Relaxed surfaces of MgZr2N2O2 (F-43m)

Miller indices refer to the conventional cell with roughly a = 8.9 Å. A slab's termination, or an adsorbate's site, needn't be the most stable one. Unless it was free, the lattice is the bulk crystal's, which may come from another functional.

A (100) slab (12 Mg, 24 N, 24 O and 24 Zr atoms), relaxed in r2SCAN:
84
Lattice="9.0533 0 0 0 9.0533 0 0 0 28.58" pbc="T T F"
Mg 6.79 2.263 8.088
O 1.22 1.266 8.638
O 3.306 3.261 8.638
O 5.793 5.747 8.641
O 7.787 7.833 8.641
N 5.513 0.987 8.713
N 8.067 3.539 8.713
Zr 3.319 1.1 8.766
Zr 1.208 3.427 8.766
N 0.978 5.504 8.804
Zr 7.953 5.734 8.77
Zr 5.627 7.846 8.77
N 3.549 8.076 8.804
Mg 4.485 4.568 9.685
Mg 0.041 9.012 9.685
N 3.485 1.034 10.803
N 1.042 3.493 10.803
N 8.022 5.566 10.807
Zr 1.128 5.65 10.817
Zr 3.399 7.93 10.817
N 5.558 8.014 10.807
Zr 5.61 1.088 10.876
Zr 7.97 3.439 10.876
O 7.814 1.236 10.951
O 5.766 3.291 10.951
O 3.314 5.744 11.004
O 1.212 7.836 11.004
Mg 2.263 2.263 12.038
Mg 6.79 6.79 12.045
O 5.732 1.209 13.05
O 7.847 3.317 13.05
O 1.219 5.742 13.095
O 3.308 7.838 13.095
Zr 7.965 1.08 13.183
Zr 5.615 3.447 13.183
Zr 3.428 5.633 13.206
Zr 1.099 7.946 13.206
N 1.019 1.022 13.253
N 3.508 3.505 13.253
N 5.56 5.557 13.279
N 8.02 8.023 13.279
Mg 4.513 0 14.29
Mg 0.013 4.527 14.29
N 8.02 1.03 15.301
N 5.56 3.497 15.301
N 3.508 5.549 15.327
N 1.019 8.031 15.327
Zr 1.099 1.107 15.374
Zr 3.428 3.42 15.374
Zr 5.615 5.606 15.397
Zr 7.965 7.974 15.397
O 3.308 1.216 15.484
O 1.219 3.311 15.484
O 7.847 5.736 15.53
O 5.732 7.844 15.53
Mg 6.79 2.263 16.535
Mg 2.263 6.79 16.542
O 1.212 1.217 17.576
O 3.314 3.31 17.576
O 5.766 5.762 17.629
O 7.814 7.818 17.629
Zr 7.97 5.614 17.704
Zr 5.61 7.965 17.704
N 5.558 1.039 17.773
Zr 3.399 1.124 17.763
Zr 1.128 3.403 17.763
N 8.022 3.488 17.773
N 1.042 5.561 17.777
N 3.485 8.019 17.777
Mg 0.041 0.041 18.895
Mg 4.485 4.486 18.895
N 3.549 0.977 19.776
Zr 5.627 1.208 19.81
Zr 7.953 3.319 19.81
N 0.978 3.549 19.776
Zr 1.208 5.626 19.814
Zr 3.319 7.954 19.814
O 7.787 1.221 19.939
O 5.793 3.306 19.939
N 8.067 5.514 19.867
O 3.306 5.793 19.942
O 1.22 7.787 19.942
N 5.513 8.066 19.867
Mg 6.79 6.79 20.492

A (100) slab (6 Mg, 12 N, 12 O and 12 Zr atoms), relaxed in r2SCAN with the first 14 atoms held:
42
Lattice="6.4017 0 0 0 6.4017 0 0 0 27.5337" pbc="T T F"
O 3.201 1.48 12.027
O 3.201 4.922 12.027
Zr 1.546 0 12.15
Zr 4.855 0 12.15
N 0 1.452 12.217
N 0 4.95 12.217
Mg 3.201 3.201 13.244
N 1.452 0 14.27
N 4.95 0 14.27
Zr 0 1.546 14.337
Zr 0 4.855 14.337
O 1.48 3.201 14.461
O 4.922 3.201 14.461
Mg 3.201 0 15.507
O 0 1.776 7.625
O 0 4.626 7.625
N 3.201 1.832 7.725
Zr 1.572 3.201 7.688
Zr 4.829 3.201 7.688
N 3.201 4.57 7.725
Mg 0 0 8.578
Zr 3.201 1.631 9.734
Zr 3.201 4.771 9.734
N 1.742 3.201 9.759
N 4.66 3.201 9.759
O 1.703 0 10.007
O 4.698 0 10.007
Mg 0 3.201 10.894
O 0 1.768 16.644
Zr 1.637 3.201 16.619
Zr 4.764 3.201 16.619
O 0 4.634 16.644
N 3.201 1.744 16.753
N 3.201 4.658 16.753
Mg 0 0 17.795
Zr 3.201 1.564 18.765
N 1.796 3.201 18.821
N 4.606 3.201 18.821
Zr 3.201 4.838 18.765
O 1.757 0 18.896
O 4.645 0 18.896
Mg 0 3.201 19.57

A (311) slab (8 Mg, 16 N, 16 O and 16 Zr atoms), relaxed in r2SCAN with the first 20 atoms held:
56
Lattice="6.4017 0 0 -3.2008 10.6159 0 0 0 26.5694" pbc="T T F"
Mg 3.201 6.756 11.279
O 0 4.753 11.492
N 3.201 4.647 11.652
O -1.48 10.097 11.697
O 1.48 10.097 11.697
Zr 3.201 1.03 12.291
N 1.749 2.457 12.89
N 4.653 2.457 12.89
O 0 7.866 12.959
N 3.201 7.81 13.143
Mg 0 5.791 13.326
Zr 3.201 3.828 13.61
Zr -1.654 9.152 13.702
Zr 1.654 9.152 13.702
Mg 0 1.93 14.009
O 0 10.543 14.221
O 1.721 5.272 14.427
O 4.68 5.272 14.427
N 3.201 10.437 14.382
Zr 3.201 6.821 15.021
O 3.201 7.029 7.574
N 0 6.983 7.699
Zr -1.62 8.192 8.298
Zr 1.62 8.192 8.298
Mg 3.201 5.3 8.471
O 3.201 9.599 8.804
N 0 9.494 8.931
Mg 3.201 0.779 8.998
O 1.585 4.445 9.064
O 4.817 4.445 9.064
Zr 0 5.74 9.312
N -1.488 7.306 10.126
N 1.488 7.306 10.126
O 0 2.03 10.426
N 3.201 2.03 10.421
Mg 0 0.013 10.585
Zr 1.592 3.368 10.905
Zr 4.81 3.368 10.905
Zr 0 8.571 10.879
N -1.754 8.272 15.652
N 1.754 8.272 15.652
O 3.201 3.031 15.789
N 0 2.986 15.873
Mg 3.201 0.945 16.109
Mg 0 7.518 16.346
Zr 3.201 9.761 16.296
Zr 1.602 4.33 16.452
Zr 4.799 4.33 16.452
O 3.201 5.622 16.777
O 1.429 0.499 17.079
O 4.973 0.499 17.079
N 0 5.661 17.24
Zr 0 1.957 17.605
N 1.365 3.481 18.385
N 5.037 3.481 18.385
Zr 0 4.699 19.017

A (310) slab (16 Mg, 32 N, 32 O and 32 Zr atoms), relaxed in r2SCAN:
112
Lattice="9.0533 0 0 0 14.3145 0 0 0 27.7866" pbc="T T F"
Zr 5.542 5.239 7.544
N 3.598 5.286 7.537
N 5.551 7.016 8.332
O 1.345 7.368 8.255
Zr 3.425 7.288 8.392
O 3.297 2.276 9.013
Zr 1.04 9.286 8.996
O 3.285 9.486 8.965
N 8.042 9.441 9.105
Zr 3.248 4.204 9.359
N 5.585 4.419 9.388
O 1.232 4.402 9.742
Mg 0.59 6.238 9.722
O 5.684 11.514 9.727
Mg 2.973 11.742 9.669
N 1.001 11.294 9.75
Zr 7.893 11.423 9.774
N 3.452 6.459 10.217
O 7.778 13.453 10.349
Zr 5.556 6.33 10.354
Mg 4.73 9.838 10.355
N 3.518 13.538 10.442
O 7.8 6.505 10.501
Zr 5.685 13.49 10.531
Mg 6.465 2.999 10.606
Zr 3.289 1.289 10.746
N 0.971 8.604 10.944
N 5.507 1.259 11.024
Zr 7.859 8.616 10.962
O 1.199 1.441 11.163
O 5.748 8.37 11.168
O 3.283 3.513 11.515
Zr 1.056 3.446 11.602
N 7.977 10.658 11.668
O 3.266 10.807 11.738
Mg 9.017 14.26 11.741
Zr 1.044 10.649 11.774
N 7.978 3.59 11.881
Mg 2.331 7.208 11.869
N 0.998 5.624 12.427
O 5.709 5.759 12.428
Zr 7.953 5.638 12.493
Zr 3.321 13.029 12.542
N 5.503 13.064 12.496
O 1.161 12.684 12.557
N 3.434 0.688 13.011
Zr 5.488 0.843 13.073
Mg 4.41 4.292 13.133
O 7.829 7.793 13.119
Mg 6.734 11.472 13.245
O 7.787 0.785 13.3
N 3.552 7.972 13.332
Zr 5.698 7.886 13.379
N 1.04 3.007 13.801
O 5.707 2.833 13.928
Zr 8.04 2.871 13.893
Zr 3.513 10.012 13.894
O 1.18 10.05 13.859
N 5.567 9.876 13.985
Zr 1.171 4.997 14.408
Mg 2.207 1.411 14.542
N 8.079 4.911 14.455
O 3.26 12.099 14.487
O 3.302 5.09 14.668
Mg 8.936 8.591 14.654
Zr 0.961 12.04 14.714
N 7.961 12.195 14.776
O 5.688 0.199 15.23
Zr 7.848 14.169 15.244
Zr 3.426 7.245 15.294
N 0.976 14.133 15.291
O 1.183 7.125 15.358
N 5.525 7.259 15.36
Mg 6.858 5.675 15.917
N 3.451 9.293 15.905
O 7.793 2.076 16.049
Zr 5.571 2.234 16.012
Mg 4.491 12.938 16.045
N 3.45 2.225 16.118
Zr 5.583 9.437 16.184
O 7.809 9.37 16.272
O 1.221 4.513 16.619
O 5.726 11.442 16.623
Zr 3.332 4.267 16.825
N 5.497 4.279 16.843
N 0.98 11.624 16.762
Zr 7.815 11.594 17.04
Mg 1.938 9.884 17.181
O 3.273 6.378 17.285
Zr 1.159 13.707 17.256
N 8.045 13.66 17.344
Mg 0.203 3.045 17.431
Zr 1.03 6.553 17.433
O 3.251 13.744 17.438
N 7.978 6.424 17.57
Zr 3.367 1.46 18.012
N 5.527 1.589 18.036
O 5.759 8.481 18.045
Mg 7.5 1.141 18.117
O 1.158 1.369 18.059
Mg 5.116 6.645 18.064
N 1.059 8.464 18.399
Zr 7.775 8.679 18.428
N 3.515 3.442 18.682
O 7.812 3.397 18.821
Zr 5.567 3.597 18.79
O 7.823 10.607 18.773
Zr 7.951 5.596 19.395
O 5.871 5.515 19.532
N 1.024 5.867 19.455
Zr 1.016 7.644 20.243
N 8.124 7.597 20.25

A (110) slab (8 Mg, 16 N, 16 O and 16 Zr atoms), relaxed in r2SCAN:
56
Lattice="6.4017 0 0 0 9.0533 0 0 0 27.6954" pbc="T T F"
N 0 5.309 7.506
Zr 0 3.377 7.649
O 3.201 5.616 7.678
Zr 1.608 5.748 8.837
Zr 4.794 5.748 8.837
N 1.411 3.447 9.037
N 4.991 3.447 9.037
O 1.614 7.799 9.188
O 4.788 7.799 9.188
Mg 3.201 2.607 9.469
Mg 0 8.382 10.134
N 0 5.662 10.496
O 3.201 5.728 10.454
Zr 3.201 8.026 10.478
Zr 0 3.669 10.707
N 3.201 1.087 10.79
O 0 1.217 10.889
Zr 1.647 1.141 12.243
Zr 4.754 1.141 12.243
Mg 3.201 4.624 12.229
N 1.695 8.057 12.172
N 4.706 8.057 12.172
O 1.495 3.358 12.257
O 4.906 3.358 12.257
Mg 0 6.703 12.356
Zr 3.201 7.924 13.633
N 3.201 0.987 13.676
O 0 1.253 13.765
O 3.201 5.779 13.93
N 0 5.514 14.019
Zr 0 3.397 14.062
Mg 3.201 2.176 15.339
O 1.705 7.884 15.438
O 4.696 7.884 15.438
Mg 0 0.097 15.466
N 1.506 3.53 15.524
N 4.896 3.53 15.524
Zr 1.554 5.668 15.452
Zr 4.848 5.668 15.452
O 3.201 5.744 16.806
N 0 5.614 16.905
Zr 3.201 8.196 16.988
N 3.201 1.135 17.199
O 0 1.201 17.241
Zr 0 3.499 17.217
Mg 3.201 3.856 17.561
Mg 0 7.134 18.226
O 1.587 3.273 18.508
O 4.814 3.273 18.508
N 1.79 7.973 18.658
N 4.612 7.973 18.658
Zr 1.593 1.221 18.859
Zr 4.808 1.221 18.859
O 0 1.089 20.018
Zr 3.201 7.903 20.046
N 3.201 0.782 20.19
